Relaxed structures from a DFT study of AlH(N(CH3)3) adsorbed on Al/Ir-terminated IrAl(110)

They can include metastable forms and reference structures, such as a clean host or a free molecule. Learned potentials proposed many of the starting structures, and made any amorphous part.

A slab (Al33C3H10Ir32N), relaxed in rev-vdW-DF2 with the first 32 atoms held:
79
Lattice="10.4141 0 0 -3.4714 9.8185 0 0 0 25" pbc="T T F"
Ir 0.868 1.227 6
Al 3.471 1.227 6
Ir 6.075 1.227 6
Al 8.678 1.227 6
Al 0 3.682 6
Ir 2.603 3.682 6
Al 5.207 3.682 6
Ir 7.81 3.682 6
Ir -0.868 6.136 6
Al 1.736 6.136 6
Ir 4.339 6.136 6
Al 6.943 6.136 6
Al -1.736 8.591 6
Ir 0.868 8.591 6
Al 3.471 8.591 6
Ir 6.075 8.591 6
Al 0 0 8.126
Ir 2.603 0 8.126
Al 5.207 0 8.126
Ir 7.81 0 8.126
Ir -0.868 2.455 8.126
Al 1.736 2.455 8.126
Ir 4.339 2.455 8.126
Al 6.943 2.455 8.126
Al -1.736 4.909 8.126
Ir 0.868 4.909 8.126
Al 3.471 4.909 8.126
Ir 6.075 4.909 8.126
Ir -2.603 7.364 8.126
Al 0 7.364 8.126
Ir 2.603 7.364 8.126
Al 5.207 7.364 8.126
Ir 0.87 1.223 10.199
Ir 6.07 1.232 10.198
Ir 2.608 3.681 10.199
Ir 7.794 3.688 10.202
Ir 4.353 6.123 10.208
Ir -0.879 6.15 10.202
Ir 0.861 8.594 10.198
Ir 6.092 8.583 10.208
Al 3.47 1.228 10.281
Al 8.679 1.226 10.264
Al 0.004 3.679 10.277
Al 5.201 3.676 10.281
Al 1.737 6.136 10.264
Al 6.943 6.136 10.32
Al -1.732 8.599 10.281
Al 3.467 8.595 10.277
Ir 2.599 0 12.29
Ir 7.808 0.031 12.274
Ir 9.54 2.43 12.274
Ir 4.338 2.459 12.29
Ir 0.889 4.924 12.274
Ir 2.573 7.356 12.274
Al -1.7 4.884 12.402
Ir 6.079 4.916 12.384
Al 5.141 7.411 12.426
Ir 7.805 7.358 12.384
Al 1.725 2.462 12.506
Al 6.94 2.475 12.537
Al -0.02 7.36 12.537
Al 1.739 9.816 12.509
Al 3.488 4.921 12.558
Al 6.937 9.799 12.558
Al 6.81 6.23 14.403
H 8.785 3.747 15.147
H -0.601 5.204 15.139
H 5.766 6.966 15.396
C -1.332 4.632 15.727
N 7.895 5.471 16.02
H 6.606 3.803 16.22
H -1.38 7.247 16.198
H -0.862 4.305 16.671
C 6.925 4.672 16.813
C -2.086 6.66 16.8
H 6.05 5.291 17.045
H 7.452 7.278 17.033
H 7.4 4.326 17.746
H -1.594 6.337 17.733

A slab (Al33C3H10Ir32N), relaxed in rev-vdW-DF2 with the first 32 atoms held:
79
Lattice="10.4141 0 0 -3.4714 9.8185 0 0 0 25" pbc="T T F"
Ir 0.868 1.227 6
Al 3.471 1.227 6
Ir 6.075 1.227 6
Al 8.678 1.227 6
Al 0 3.682 6
Ir 2.603 3.682 6
Al 5.207 3.682 6
Ir 7.81 3.682 6
Ir -0.868 6.136 6
Al 1.736 6.136 6
Ir 4.339 6.136 6
Al 6.943 6.136 6
Al -1.736 8.591 6
Ir 0.868 8.591 6
Al 3.471 8.591 6
Ir 6.075 8.591 6
Al 0 0 8.126
Ir 2.603 0 8.126
Al 5.207 0 8.126
Ir 7.81 0 8.126
Ir -0.868 2.455 8.126
Al 1.736 2.455 8.126
Ir 4.339 2.455 8.126
Al 6.943 2.455 8.126
Al -1.736 4.909 8.126
Ir 0.868 4.909 8.126
Al 3.471 4.909 8.126
Ir 6.075 4.909 8.126
Ir -2.603 7.364 8.126
Al 0 7.364 8.126
Ir 2.603 7.364 8.126
Al 5.207 7.364 8.126
Ir 0.841 1.24 10.215
Ir 6.071 1.229 10.201
Ir 2.564 3.716 10.236
Ir 7.829 3.66 10.214
Ir -0.818 6.108 10.236
Ir 4.336 6.141 10.197
Ir 0.869 8.591 10.198
Ir 6.073 8.591 10.2
Al 3.47 1.229 10.28
Al 8.656 1.197 10.265
Al -0.002 3.674 10.288
Al 5.205 3.683 10.268
Al 6.94 6.141 10.279
Al 1.758 6.168 10.279
Al -1.736 8.592 10.267
Al 3.473 8.598 10.266
Ir 9.534 2.44 12.35
Ir 4.346 2.474 12.285
Ir 6.048 4.905 12.286
Ir -2.605 7.397 12.285
Ir 2.632 7.415 12.289
Ir -0.875 9.8 12.283
Ir 4.32 9.803 12.294
Al 1.79 2.387 12.423
Al 8.577 4.969 12.377
Al 5.19 0.025 12.54
Al 6.927 2.451 12.52
Al 3.503 4.933 12.476
Ir 0.879 4.976 12.469
Al 0 7.413 12.496
Al 5.224 7.365 12.543
Al 6.933 9.811 12.529
H 1.327 5.071 14.061
Al -0.189 3.665 14.2
H -1.572 5.95 15.579
H 7.759 3.791 15.864
H 0.16 6.135 15.963
N -0.578 4.147 16.118
C -0.766 5.62 16.251
H 8.703 2.362 16.363
C 8.579 3.444 16.507
H 1.474 4.209 16.651
H 0.692 2.608 16.843
C 0.556 3.692 16.965
H -1.025 5.862 17.295
H 8.348 3.663 17.563
H 0.35 3.919 18.023

A slab (Al33C3H10Ir32N), relaxed in rev-vdW-DF2 with the first 32 atoms held:
79
Lattice="10.4141 0 0 -3.4714 9.8185 0 0 0 25" pbc="T T F"
Ir 0.868 1.227 6
Al 3.471 1.227 6
Ir 6.075 1.227 6
Al 8.678 1.227 6
Al 0 3.682 6
Ir 2.603 3.682 6
Al 5.207 3.682 6
Ir 7.81 3.682 6
Ir -0.868 6.136 6
Al 1.736 6.136 6
Ir 4.339 6.136 6
Al 6.943 6.136 6
Al -1.736 8.591 6
Ir 0.868 8.591 6
Al 3.471 8.591 6
Ir 6.075 8.591 6
Al 0 0 8.126
Ir 2.603 0 8.126
Al 5.207 0 8.126
Ir 7.81 0 8.126
Ir -0.868 2.455 8.126
Al 1.736 2.455 8.126
Ir 4.339 2.455 8.126
Al 6.943 2.455 8.126
Al -1.736 4.909 8.126
Ir 0.868 4.909 8.126
Al 3.471 4.909 8.126
Ir 6.075 4.909 8.126
Ir -2.603 7.364 8.126
Al 0 7.364 8.126
Ir 2.603 7.364 8.126
Al 5.207 7.364 8.126
Ir 0.861 1.23 10.198
Ir 6.092 1.219 10.208
Ir 2.598 3.687 10.198
Ir 7.813 3.678 10.199
Ir -0.863 6.136 10.199
Ir 4.322 6.143 10.202
Ir 0.881 8.578 10.208
Ir 6.063 8.605 10.203
Al 3.466 1.231 10.277
Al 8.682 1.235 10.281
Al -0.001 3.683 10.281
Al 5.207 3.681 10.264
Al 1.729 6.13 10.281
Al 6.946 6.134 10.277
Al -1.735 8.591 10.264
Al 3.472 8.591 10.32
Ir 4.337 2.486 12.274
Ir 9.541 2.455 12.29
Ir 0.866 4.914 12.29
Ir 6.068 4.885 12.274
Ir -2.583 7.379 12.274
Ir -0.899 9.81 12.274
Al 5.14 0.047 12.425
Al 5.242 7.339 12.402
Ir 2.607 7.371 12.383
Ir 4.333 9.812 12.385
Al 1.739 2.452 12.509
Al 3.468 4.93 12.536
Al 8.667 4.917 12.506
Al 6.922 9.815 12.538
Al 6.937 2.435 12.558
Al 0.016 7.375 12.558
Al 3.334 8.686 14.403
H 5.325 6.212 15.129
H 6.335 7.681 15.167
H 2.287 9.422 15.392
C 5.602 7.088 15.732
N 4.4 7.908 16.022
H 3.125 6.222 16.157
H 5.516 9.69 16.266
H 6.061 6.747 16.677
C 3.423 7.079 16.776
C 4.805 9.08 16.84
H 2.537 7.684 17.005
H 3.918 9.683 17.071
H 3.882 6.716 17.711
H 5.283 8.739 17.773

A slab (Al33C3H10Ir32N), relaxed in rev-vdW-DF2 with the first 32 atoms held:
79
Lattice="10.4141 0 0 -3.4714 9.8185 0 0 0 25" pbc="T T F"
Ir 0.868 1.227 6
Al 3.471 1.227 6
Ir 6.075 1.227 6
Al 8.678 1.227 6
Al 0 3.682 6
Ir 2.603 3.682 6
Al 5.207 3.682 6
Ir 7.81 3.682 6
Ir -0.868 6.136 6
Al 1.736 6.136 6
Ir 4.339 6.136 6
Al 6.943 6.136 6
Al -1.736 8.591 6
Ir 0.868 8.591 6
Al 3.471 8.591 6
Ir 6.075 8.591 6
Al 0 0 8.126
Ir 2.603 0 8.126
Al 5.207 0 8.126
Ir 7.81 0 8.126
Ir -0.868 2.455 8.126
Al 1.736 2.455 8.126
Ir 4.339 2.455 8.126
Al 6.943 2.455 8.126
Al -1.736 4.909 8.126
Ir 0.868 4.909 8.126
Al 3.471 4.909 8.126
Ir 6.075 4.909 8.126
Ir -2.603 7.364 8.126
Al 0 7.364 8.126
Ir 2.603 7.364 8.126
Al 5.207 7.364 8.126
Ir 0.85 1.249 10.213
Ir 6.115 1.194 10.236
Ir 2.608 3.68 10.201
Ir 7.837 3.669 10.215
Ir -0.866 6.136 10.2
Ir 4.338 6.136 10.198
Ir 0.871 8.587 10.197
Ir 6.025 8.619 10.235
Al 3.474 1.226 10.268
Al 8.68 1.235 10.289
Al 0.022 3.712 10.265
Al 5.208 3.68 10.28
Al 1.734 6.129 10.266
Al 6.943 6.135 10.267
Al -1.732 8.587 10.279
Al 3.45 8.559 10.28
Ir 2.631 0.004 12.287
Ir 4.333 2.434 12.285
Ir 0.887 4.925 12.293
Ir 6.083 4.928 12.283
Ir 2.575 7.313 12.289
Ir 7.812 7.33 12.286
Ir -0.856 2.469 12.35
Al 6.89 2.521 12.425
Al -3.369 9.758 12.373
Al 1.751 2.458 12.519
Al -1.725 4.916 12.53
Al 3.489 4.884 12.54
Al 5.207 7.315 12.496
Al -0.017 7.362 12.544
Al 1.705 9.795 12.477
Ir 4.33 9.753 12.47
H 3.886 9.665 14.066
Al 8.88 1.238 14.201
H 6.704 8.688 15.545
H 1.001 0.947 15.743
H 4.984 8.623 16.013
N 9.331 0.741 16.104
C 5.954 9.078 16.249
H 0.182 2.445 16.266
C 0.238 1.359 16.42
H 7.311 0.827 16.745
H 8.21 2.372 16.87
C 8.278 1.283 17.001
H 6.247 8.83 17.283
H 0.505 1.135 17.466
H 8.524 1.054 18.05

A slab (Al33C3H10Ir32N), relaxed in rev-vdW-DF2 with the first 32 atoms held:
79
Lattice="10.4141 0 0 -3.4714 9.8185 0 0 0 25" pbc="T T F"
Ir 0.868 1.227 6
Al 3.471 1.227 6
Ir 6.075 1.227 6
Al 8.678 1.227 6
Al 0 3.682 6
Ir 2.603 3.682 6
Al 5.207 3.682 6
Ir 7.81 3.682 6
Ir -0.868 6.136 6
Al 1.736 6.136 6
Ir 4.339 6.136 6
Al 6.943 6.136 6
Al -1.736 8.591 6
Ir 0.868 8.591 6
Al 3.471 8.591 6
Ir 6.075 8.591 6
Al 0 0 8.126
Ir 2.603 0 8.126
Al 5.207 0 8.126
Ir 7.81 0 8.126
Ir -0.868 2.455 8.126
Al 1.736 2.455 8.126
Ir 4.339 2.455 8.126
Al 6.943 2.455 8.126
Al -1.736 4.909 8.126
Ir 0.868 4.909 8.126
Al 3.471 4.909 8.126
Ir 6.075 4.909 8.126
Ir -2.603 7.364 8.126
Al 0 7.364 8.126
Ir 2.603 7.364 8.126
Al 5.207 7.364 8.126
Ir 0.873 1.227 10.2
Ir 6.058 1.234 10.203
Ir 2.617 3.669 10.208
Ir 7.801 3.694 10.201
Ir -0.873 6.139 10.197
Ir 4.356 6.128 10.207
Ir 0.863 8.596 10.197
Ir 6.077 8.587 10.199
Al 3.465 1.222 10.281
Al 8.684 1.225 10.277
Al 0.002 3.68 10.267
Al 5.207 3.682 10.32
Al 1.732 6.139 10.276
Al 6.946 6.144 10.279
Al -1.737 8.592 10.281
Al 3.472 8.59 10.265
Ir 2.602 0.005 12.289
Ir -0.849 2.465 12.28
Ir 0.841 4.903 12.274
Ir 2.601 7.392 12.274
Ir 7.804 7.36 12.288
Ir 4.337 9.797 12.274
Al 6.981 2.434 12.405
Ir 4.343 2.463 12.386
Ir 6.07 4.904 12.379
Al 3.411 4.953 12.433
Al 5.203 0.018 12.519
Al 10.405 0.005 12.508
Al 8.662 4.905 12.524
Al 0.002 7.361 12.51
Al 1.752 2.467 12.559
Al 5.201 7.345 12.559
Al 5.101 3.746 14.414
H 7.188 1.307 14.974
H 8.146 3.477 15.277
H 4.118 4.556 15.402
H 5.617 0.901 15.716
C 6.547 1.468 15.852
N 6.232 2.912 16.005
C 7.502 3.674 16.145
H 7.285 4.75 16.194
H 7.076 1.105 16.751
H 4.473 2.551 17.135
H 8.026 3.361 17.065
C 5.428 3.081 17.244
H 5.22 4.143 17.408
H 5.985 2.666 18.101

A slab (Al33C3H10Ir32N), relaxed in rev-vdW-DF2 with the first 32 atoms held:
79
Lattice="10.4141 0 0 -3.4714 9.8185 0 0 0 25" pbc="T T F"
Ir 0.868 1.227 6
Al 3.471 1.227 6
Ir 6.075 1.227 6
Al 8.678 1.227 6
Al 0 3.682 6
Ir 2.603 3.682 6
Al 5.207 3.682 6
Ir 7.81 3.682 6
Ir -0.868 6.136 6
Al 1.736 6.136 6
Ir 4.339 6.136 6
Al 6.943 6.136 6
Al -1.736 8.591 6
Ir 0.868 8.591 6
Al 3.471 8.591 6
Ir 6.075 8.591 6
Al 0 0 8.126
Ir 2.603 0 8.126
Al 5.207 0 8.126
Ir 7.81 0 8.126
Ir -0.868 2.455 8.126
Al 1.736 2.455 8.126
Ir 4.339 2.455 8.126
Al 6.943 2.455 8.126
Al -1.736 4.909 8.126
Ir 0.868 4.909 8.126
Al 3.471 4.909 8.126
Ir 6.075 4.909 8.126
Ir -2.603 7.364 8.126
Al 0 7.364 8.126
Ir 2.603 7.364 8.126
Al 5.207 7.364 8.126
Ir 0.905 1.193 10.232
Ir 6.056 1.247 10.218
Ir 2.631 3.671 10.211
Ir 7.815 3.681 10.201
Ir -0.869 6.137 10.199
Ir 4.341 6.136 10.2
Ir 0.817 8.622 10.243
Ir 6.077 8.586 10.196
Al 3.476 1.233 10.287
Al 8.677 1.226 10.267
Al -0.001 3.682 10.279
Al 5.232 3.712 10.262
Al 1.735 6.138 10.267
Al 6.941 6.129 10.266
Al -1.756 8.558 10.278
Al 3.47 8.589 10.279
Ir 7.834 0.004 12.283
Ir 9.538 2.434 12.284
Ir 4.348 2.475 12.345
Ir 0.874 4.93 12.284
Ir 6.094 4.923 12.293
Ir 2.606 7.332 12.285
Ir 7.784 7.312 12.288
Al 1.677 2.526 12.388
Al 1.832 9.762 12.421
Al 6.959 2.458 12.522
Al -1.718 4.883 12.542
Al 3.479 4.916 12.53
Al 0.001 7.315 12.508
Al 5.191 7.361 12.539
Ir -0.881 9.749 12.472
Al 6.907 9.795 12.466
H -1.452 9.676 14.016
Al 3.588 1.295 14.194
H 1.089 1.436 15.824
H 1.858 3.046 15.792
N 3.191 1.428 16.162
C 1.851 2.07 16.298
H 4.249 3.264 16.269
H -1.058 9.281 16.329
H 0.694 9.423 16.642
H 5.218 1.82 16.663
C 3.189 0.083 16.796
C 4.234 2.293 16.781
H 1.614 2.205 17.366
H 2.991 0.181 17.876
H 4.012 2.432 17.852
